Computed properties of LaRhSiP (P4/nmm)

This crystal was built from LaIrSiP (P4/nmm; itself a constructed crystal) by replacing Ir by Rh.

How was it computed?
Structure relaxed by r2SCAN in our DFT code. Also run on that structure: RPA@r2SCAN (VASP). Relaxed separately: the hybrid HSE06 (our DFT code) and PBEsol (our DFT code).

Computing times, on virtual CPUs of a shared AMD EPYC server
Method | k-points | One run
r2SCAN (our DFT code) | 10×10×5 | 53 s on 1 CPU
PBEsol (our DFT code) | 10×10×5 | 36 s on 1 CPU
TM (VASP) | 10×10×5 | not given
r2SCAN (our DFT code, second run) | 10×10×5 | 37 s on 1 CPU
HSE06 (our DFT code) | 8×8×4 | 71 s on 4 CPUs
RPA@r2SCAN (VASP) | n/a | not given
PBEsol+DMFT (w2dynamics) | 8×8×4 | not given
One run is the wall time to compute the 8-atom cell from scratch, at fixed geometry with those k-points, plus any analysis of its bands, orbitals and charges, which differs between methods. The RPA's time for a cell covers about twenty starts of its program, on the primitive cell and several k-meshes, which count as one run. DMFT's k-points and times are for primitive cells, which can have fewer atoms, and one run covers its bands and all the iterations of its loop.

The formation energy's elemental references include orthorhombic P. The RPA's numerical error is about 5 meV per atom in a crystal with a clear gap and 15 in one without, or at times three times that, so it doesn't resolve smaller differences. HSE06 tends to make a metal's bands too wide and its moments too large, so a GGA is often nearer to measurement. The density of states is a broadened average over interpolated bands, and can be 20% or more from the value at the Fermi level itself.

Where are the atoms?
The crystal is tetragonal (P4/nmm). Its primitive cell in POSCAR format:
LaRhSiP
1.0
4.153 0 0
0 4.153 0
0 0 9.2818
Si P La Rh
2 2 2 2
Direct
0.5 0 0.8741
0 0.5 0.1259
0.5 0 0.6325
0 0.5 0.3675
0.5 0 0.3064
0 0.5 0.6936
0 0 0
0.5 0.5 0

What does the calculation predict?
Property | r2SCAN | HSE06 | PBEsol | RPA@r2SCAN
Formation energy (eV/atom) | −1.315 | −1.373 | −1.213 | −1.183
Volume per atom (Å³) | 20.01 | 19.73 | 19.35 | n/a
Bulk modulus (GPa) | 106 | 109 | 110 | n/a
Density of states at E_F (states/eV per atom) | 0.40 | 0.32 | 0.41 | n/a
Shear modulus (GPa) | 59 | 62 | 59 | n/a
Debye temperature from elasticity (K) | 376 | 384 | 372 | n/a
Highest phonon at Γ (cm⁻¹) | n/a | 506 | 501 | n/a

It has no band gap in r2SCAN. It has none in HSE06 either. Dynamical mean-field theory (PBEsol+DMFT in w2dynamics; U = 4.5 eV and J = 0.67 eV on Rh d; a static U of 2 eV on P p; no 4f states) describes the paramagnet at 600 K. Such results depend on U and J, and some true Mott insulators stay metals. The paramagnet is a Fermi liquid. It has a mass enhancement of 1.0 and no large unscreened d moment.

What is known of its stability?
At 0 K, PBEsol finds no imaginary vibration at the zone centre.